Relaxed crystal structures

CuGaF6 (R-3), relaxed in r2SCAN+U:
{"group": "R-3", "cell": {"a": 4.849, "c": 13.074}, "sites": [["Cu", "3a", 0, 0, 0], ["Ga", "3b", 0, 0, 0.5], ["F", "18f", 0.001, 0.3665, 0.7501]]}

ZnMnF6 (R-3), relaxed in r2SCAN+U:
{"group": "R-3", "cell": {"a": 4.939, "c": 13.283}, "sites": [["Zn", "3a", 0, 0, 0], ["Mn", "3b", 0, 0, 0.5], ["F", "18f", 0.0207, 0.3823, 0.2457]]}

MgNiF6 (R-3), relaxed in r2SCAN+U:
{"group": "R-3", "cell": {"a": 4.83, "c": 13.023}, "sites": [["Mg", "3a", 0, 0, 0], ["Ni", "3b", 0, 0, 0.5], ["F", "18f", 0.0247, 0.3774, 0.2456]]}
